Relaxed point defects in AlIn7As8 (C2)

Each is one defect in a periodic cell, named by the atoms that it adds and removes. Nearby atoms may have rearranged, and its site needn't be the most stable one. Unless it was free, the lattice is the bulk crystal's, which may come from another functional.

As in place of one Al atom (Al7As65In56, charge +2), relaxed in r2SCAN+rVV10:
128
Lattice="-8.0781 -6.0269 -10.7801 -12.1235 3.0134 10.7835 -6.7339 15.0672 0.0011" pbc="T T T"
As -14.158 7.589 -8.866
In -9.355 -2.983 -8.086
As -11.44 -1.519 -7.452
As -11.456 4.536 -7.43
In -13.479 3.002 -6.786
In -13.469 9.106 -6.744
As -8.76 1.54 -6.063
As -15.467 4.546 -6.059
As -15.496 10.573 -6.037
In -4.039 -2.99 -5.369
In -10.773 -0.003 -5.397
In -10.769 6.035 -5.385
In -17.521 9.042 -5.367
As -6.084 -1.482 -4.729
As -12.803 1.525 -4.726
As -12.807 7.557 -4.734
As -19.541 10.576 -4.716
In -14.799 -0.005 -4.009
In -8.076 3.016 -4.003
In -14.807 6.031 -3.994
In -21.518 9.021 -4.005
In -8.059 9.028 -3.987
In -14.815 12.066 -3.978
As -10.128 -1.502 -3.341
As -16.834 1.504 -3.335
As -10.116 4.519 -3.346
As -16.845 7.531 -3.339
As -10.089 10.556 -3.34
In -5.442 -0.001 -2.657
In -12.147 3.005 -2.647
In -18.879 6.021 -2.646
In -5.401 6.009 -2.648
In -12.146 9.046 -2.648
In -18.889 12.047 -2.633
As -14.149 -1.433 -1.892
As -7.409 1.573 -1.902
As -14.129 4.583 -1.904
As -20.858 7.599 -1.896
As -7.389 7.581 -1.896
As -14.135 10.607 -1.902
In -9.431 -0.009 -1.301
In -16.155 3.016 -1.298
In -22.864 6.001 -1.311
In -9.423 6.01 -1.305
In -16.157 9.029 -1.3
In -22.847 11.98 -1.311
In -9.469 12.017 -1.255
As -11.555 7.418 -0.651
As -11.58 13.446 -0.654
As -18.27 -1.6 -0.648
As -11.56 1.396 -0.638
As -18.283 4.416 -0.637
As -4.804 4.396 -0.629
As -18.282 10.441 -0.632
Al -13.476 -0.012 0.008
Al -20.205 3.023 -0.003
Al -6.737 2.996 -0.012
Al -13.48 6.015 -0.008
Al -20.187 9.018 0
Al -6.737 9.004 -0.002
Al -13.495 12.028 0
As -6.734 15.056 0.002
As -15.4 1.395 0.642
As -1.937 1.405 0.648
As -8.653 4.405 0.636
As -15.393 7.427 0.641
As -8.662 10.408 0.643
As -15.395 13.455 0.64
As -22.124 4.417 0.651
As -22.098 10.44 0.665
In -10.787 3.005 1.297
In -17.519 6.022 1.304
In -4.047 6.02 1.297
In -24.204 9.003 1.265
In -10.813 9.011 1.303
In -17.517 12.044 1.31
In -10.827 14.988 1.316
In -17.523 0.02 1.373
As -19.541 1.602 1.898
As -6.055 1.578 1.888
As -12.814 4.582 1.888
As -19.54 7.604 1.905
As -6.074 7.593 1.897
As -12.818 10.611 1.894
As -19.536 13.636 1.904
In -8.043 -0.011 2.639
In -21.526 6.039 2.646
In -8.057 6.015 2.636
In -14.802 9.037 2.645
In -8.133 12.013 2.648
In -14.789 3.01 2.657
In -21.493 12.053 2.669
As -10.08 1.506 3.333
As -16.827 4.52 3.341
As -10.091 7.527 3.34
As -16.831 10.555 3.354
As -23.535 13.564 3.364
As -10.112 13.556 3.372
In -12.116 0.005 4
In -18.871 3.041 4.013
In -5.397 3.005 4
In -12.145 6.036 3.974
In -18.861 9.04 4.004
In -12.159 12.033 4.003
As -14.118 1.525 4.741
As -7.39 4.544 4.714
As -14.138 7.556 4.716
As -20.861 10.566 4.736
As -14.139 13.581 4.722
In -9.414 3.016 5.366
In -16.174 6.043 5.371
In -9.437 9.041 5.381
In -16.17 12.063 5.398
As -11.442 4.548 6.033
As -18.198 7.554 6.063
As -11.455 10.57 6.06
As -18.206 13.599 6.076
In -13.465 3.082 6.75
In -13.466 9.053 6.757
As -15.526 4.519 7.424
As -15.503 10.546 7.435
As -15.484 16.575 7.414
In -10.844 6.065 8.077
In -17.459 15.033 8.146
As -12.79 7.627 8.877
As -19.517 16.632 8.876
In -14.803 6.04 9.411
As -16.934 13.423 10.148

One interstitial Al atom (Al9As64In56, charge +3), relaxed in r2SCAN+rVV10:
129
Lattice="-8.0781 -6.0269 -10.7801 -12.1235 3.0134 10.7835 -6.7339 15.0672 0.0011" pbc="T T T"
As -14.149 7.605 -8.89
In -9.399 -3.012 -8.124
As -11.447 4.524 -7.45
As -11.422 -1.489 -7.415
In -13.479 3.019 -6.774
In -13.478 9.041 -6.789
As -8.721 1.543 -6.082
As -15.467 4.556 -6.058
As -15.471 10.573 -6.059
In -4.042 -3.016 -5.394
In -10.764 0.023 -5.371
In -17.472 3.024 -5.373
In -10.802 6.031 -5.407
In -17.503 9.059 -5.392
As -6.066 -1.489 -4.718
As -12.793 1.543 -4.72
As -12.808 7.565 -4.725
As -19.517 10.595 -4.71
In -14.783 0.009 -3.99
In -8.139 2.957 -3.969
In -14.794 6.029 -3.998
In -21.535 9.104 -4.001
In -8.083 9.052 -3.998
In -14.805 12.056 -4.006
As -10.096 4.553 -3.352
As -16.832 7.544 -3.356
As -10.095 -1.492 -3.336
As -16.824 1.515 -3.336
As -10.112 10.558 -3.341
In -12.128 3.012 -2.65
In -12.144 9.043 -2.658
In -18.839 -0.002 -2.627
In -5.422 -0.03 -2.639
In -18.848 6.041 -2.629
In -18.868 12.074 -2.635
In -5.496 6.025 -2.488
As -14.119 -1.433 -1.892
As -7.374 1.578 -1.88
As -14.109 4.588 -1.907
As -20.854 7.613 -1.939
As -7.445 7.634 -1.881
As -14.119 10.624 -1.908
In -9.43 0.005 -1.297
In -16.126 3.008 -1.3
In -2.679 3.001 -1.278
In -9.443 6.018 -1.28
In -16.139 9.049 -1.338
In -22.882 12.065 -1.303
In -9.42 12.051 -1.304
In -22.861 6.085 -1.229
As -18.279 -1.613 -0.627
As -11.547 1.417 -0.629
As -18.27 4.41 -0.642
As -4.806 4.389 -0.585
As -11.556 7.442 -0.643
As -18.276 10.424 -0.632
As -11.545 13.459 -0.625
Al -13.46 -0.005 -0.005
Al -0.001 0 0.002
Al -20.182 3.011 0.019
Al -6.757 3.013 0.026
Al -13.459 6.019 -0.023
Al -20.229 9.043 -0.023
Al -6.744 9.04 0.019
Al -13.466 12.055 -0.025
As -15.383 1.393 0.64
As -22.136 4.39 0.627
As -15.401 7.408 0.592
As -22.131 10.445 0.631
As -8.645 10.463 0.645
As -1.919 1.403 0.656
As -8.665 4.43 0.658
As -15.368 13.468 0.663
In -17.537 12.111 1.225
In -17.519 0 1.305
In -4.053 0.003 1.31
In -10.79 3.023 1.31
In -17.518 6.016 1.291
In -4.073 6.029 1.347
In -24.256 9.037 1.295
In -10.758 9.039 1.28
As -19.566 7.571 1.838
As -19.545 1.575 1.904
As -6.061 1.6 1.91
As -12.836 4.603 1.893
As -6.091 7.614 1.91
As -12.759 10.657 1.879
As -19.549 13.636 1.918
In -14.699 9.039 2.493
In -8.056 0.053 2.641
In -14.782 2.986 2.639
In -21.554 6.022 2.633
In -21.551 12.068 2.622
In -8.066 6.033 2.666
In -8.045 12.064 2.654
As -16.84 4.488 3.302
As -23.571 13.572 3.345
As -10.082 13.577 3.346
As -10.099 1.538 3.353
As -10.104 7.574 3.354
As -16.796 10.501 3.412
In -19.03 9.05 3.904
In -12.138 0.04 3.989
In -18.868 2.985 4.007
In -5.392 3.041 4.016
In -12.061 5.981 3.971
In -12.113 12.075 3.993
As -14.146 1.536 4.727
As -7.397 4.563 4.734
As -20.916 10.611 4.726
As -14.081 13.642 4.704
As -14.201 7.614 4.759
In -9.436 3.055 5.387
In -16.163 5.848 5.396
Al -16.163 9.067 5.393
In -16.162 12.268 5.389
As -18.129 7.617 6.022
As -11.485 4.568 6.084
As -11.412 10.613 6.05
As -18.244 13.638 6.076
In -13.453 2.993 6.786
In -13.297 9.05 6.872
As -15.533 10.504 7.369
As -15.508 16.61 7.432
As -15.489 4.49 7.493
In -17.531 15.108 8.145
As -12.761 7.57 8.934
As -19.523 16.65 8.897
As -16.954 13.452 10.12

As in place of one In atom (Al8As65In55, charge +2), relaxed in r2SCAN+rVV10:
128
Lattice="-8.0781 -6.0269 -10.7801 -12.1235 3.0134 10.7835 -6.7339 15.0672 0.0011" pbc="T T T"
Al -8.074 -5.973 -10.753
As -14.118 7.656 -8.764
In -9.366 -3.024 -8.191
In -16.165 6.011 -8.068
As -11.405 -1.552 -7.419
As -11.433 4.477 -7.421
In -13.476 2.97 -6.776
As -13.472 9.047 -6.775
As -15.481 4.495 -6.054
As -15.376 10.489 -6.097
As -8.747 1.53 -6.05
In -10.765 -0.006 -5.397
In -10.748 6.032 -5.445
In -17.501 8.969 -5.396
In -10.808 12.052 -5.326
As -12.844 7.626 -4.823
As -6.074 -1.457 -4.725
As -12.8 1.505 -4.714
As -19.485 10.565 -4.743
In -14.809 -0.018 -4.004
In -8.09 3.042 -4.006
In -14.864 6.011 -4.027
In -21.502 9.031 -4.009
In -8.038 9.042 -3.97
In -14.749 12.051 -3.981
As -10.1 -1.548 -3.378
As -10.149 4.557 -3.352
As -16.849 1.487 -3.349
As -16.857 7.527 -3.321
As -10.083 10.549 -3.32
In -5.426 0.02 -2.632
In -12.149 2.995 -2.648
In -18.9 6 -2.644
In -5.407 6.024 -2.632
In -12.152 9.101 -2.645
In -18.874 12.033 -2.645
As -14.119 -1.45 -1.903
As -7.424 1.585 -1.911
As -14.122 4.594 -1.92
As -20.863 7.593 -1.898
As -7.387 7.602 -1.875
As -14.149 10.613 -1.881
In -9.421 -0.032 -1.322
In -16.162 2.995 -1.313
In -2.695 3.013 -1.324
In -22.895 6.029 -1.283
In -9.42 6.027 -1.302
In -16.168 9.028 -1.281
In -22.874 12.04 -1.319
In -9.418 12.065 -1.27
As -18.271 -1.617 -0.655
As -11.564 7.433 -0.677
As -11.555 1.376 -0.645
As -18.28 4.407 -0.637
As -4.822 4.4 -0.633
As -18.292 10.437 -0.629
As -11.568 13.452 -0.642
Al -13.481 -0.025 0
Al -20.208 3.006 -0.021
Al -6.753 3.001 -0.009
Al -13.48 6.02 -0.011
Al -20.196 9.01 -0.001
Al -6.725 9.026 0.024
Al -13.491 12.053 0.015
As -1.949 1.398 0.63
As -22.123 4.405 0.642
As -8.67 4.411 0.636
As -15.391 7.424 0.645
As -22.117 10.435 0.63
As -15.422 13.45 0.647
As -15.397 1.383 0.666
As -8.632 10.459 0.665
In -17.565 0.001 1.272
In -4.084 -0.003 1.294
In -10.792 2.994 1.295
In -17.517 6.015 1.301
In -4.029 5.986 1.309
In -10.79 9.043 1.291
In -17.552 12.041 1.323
In -24.194 9.015 1.352
As -19.541 1.601 1.9
As -6.097 1.576 1.892
As -12.814 4.583 1.883
As -19.538 7.599 1.904
As -6.061 7.574 1.902
As -12.817 10.612 1.891
As -19.596 13.629 1.926
In -8.072 -0.007 2.646
In -21.497 6.001 2.642
In -8.059 6.011 2.644
In -14.788 3.013 2.661
In -14.793 9.035 2.651
In -21.527 11.981 2.663
As -10.111 1.502 3.344
As -16.821 4.527 3.346
As -10.106 7.52 3.323
As -10.122 13.554 3.328
As -16.825 10.554 3.356
As -23.664 13.494 3.381
In -12.141 -0.005 4.017
In -18.862 3.041 3.999
In -5.402 3.003 3.989
In -12.149 6.019 3.993
In -18.843 9.025 4.003
In -12.16 12.036 4.001
As -14.163 1.498 4.734
As -7.401 4.53 4.718
As -14.14 7.556 4.726
As -14.137 13.586 4.721
As -20.839 10.571 4.753
In -9.435 3.008 5.387
In -16.165 6.03 5.397
In -9.462 9.012 5.385
In -16.162 12.059 5.405
As -11.478 4.519 6.051
As -18.192 7.559 6.076
As -11.467 10.562 6.054
As -18.185 13.594 6.079
In -13.467 2.989 6.813
In -13.474 9.043 6.784
As -15.503 4.51 7.437
As -15.472 16.568 7.426
As -15.505 10.559 7.456
In -10.822 6.018 8.113
In -17.511 15.073 8.15
As -12.789 7.595 8.876
As -19.488 16.634 8.952
As -16.949 13.483 10.182
